Relaxed crystal structures

Rh6In2Sn3B2 (P-62m), relaxed in r2SCAN:
{"group": "P-62m", "cell": {"a": 6.601, "c": 5.593}, "sites": [["Rh", "6i", 0.2506, 0, 0.2483], ["In", "2c", "1/3", "2/3", 0], ["Sn", "3g", 0.5959, 0, 0.5], ["B", "1a", 0, 0, 0], ["B", "1b", 0, 0, 0.5]]}

ScRh2B2 (P31), relaxed in r2SCAN:
{"group": "P3_1", "cell": {"a": 4.934, "c": 8.356}, "sites": [["Sc", "3a", 0.1371, -0.0121, 0.3333], ["Rh", "3a", 0.7981, 0.3257, 0.19], ["Rh", "3a", 0.4406, 0.6625, 0.2601], ["B", "3a", 0.0471, 0.4236, 0.4163], ["B", "3a", 0.6965, 0.0762, 0.4252]]}

Zr3Ru2Rh4B6 (P1), relaxed in r2SCAN:
{"group": "P1", "cell": {"a": 4.901, "b": 4.933, "c": 8.535, "alpha": 89.82, "beta": 90.2, "gamma": 119.86}, "sites": [["Zr", "1a", 0.141, 0.993, 0.3333], ["Zr", "1a", 0.0059, 0.1501, 0.6673], ["Zr", "1a", 0.8534, 0.8599, -0.0008], ["Ru", "1a", 0.8045, 0.3328, 0.1977], ["Ru", "1a", 0.6653, 0.4668, 0.5307], ["Rh", "1a", 0.5329, 0.2046, 0.8654], ["Rh", "1a", 0.4591, 0.6706, 0.2637], ["Rh", "1a", 0.333, 0.7926, 0.5987], ["Rh", "1a", 0.2134, 0.548, 0.932], ["B", "1a", 0.0569, 0.4361, 0.4216], ["B", "1a", 0.5658, 0.6193, 0.7524], ["B", "1a", 0.3837, 0.9528, 0.0876], ["B", "1a", 0.699, 0.0868, 0.4246], ["B", "1a", 0.9195, 0.6176, 0.7554], ["B", "1a", 0.3831, 0.3048, 0.0953]]}

TaRh2B2 (Cc), relaxed in r2SCAN:
{"group": "Cc", "cell": {"a": 8.122, "b": 4.715, "c": 6.006, "beta": 102.39}, "sites": [["Ta", "4a", 0, 0.1141, 0], ["Rh", "4a", 0.8082, 0.6145, 0.8125], ["Rh", "4a", 0.1528, 0.6114, 0.9038], ["B", "4a", 0.988, 0.6298, 0.1478], ["B", "4a", 0.8014, 0.8093, 0.1461]]}

TaRh2B2 (Imm2), relaxed in r2SCAN:
{"group": "Imm2", "cell": {"a": 3.248, "b": 4.699, "c": 7.37}, "sites": [["Ta", "2a", 0, 0, 0], ["Rh", "2a", 0, 0, 0.3852], ["Rh", "2b", 0, 0.5, 0.1962], ["B", "4d", 0, 0.3139, 0.7138]]}
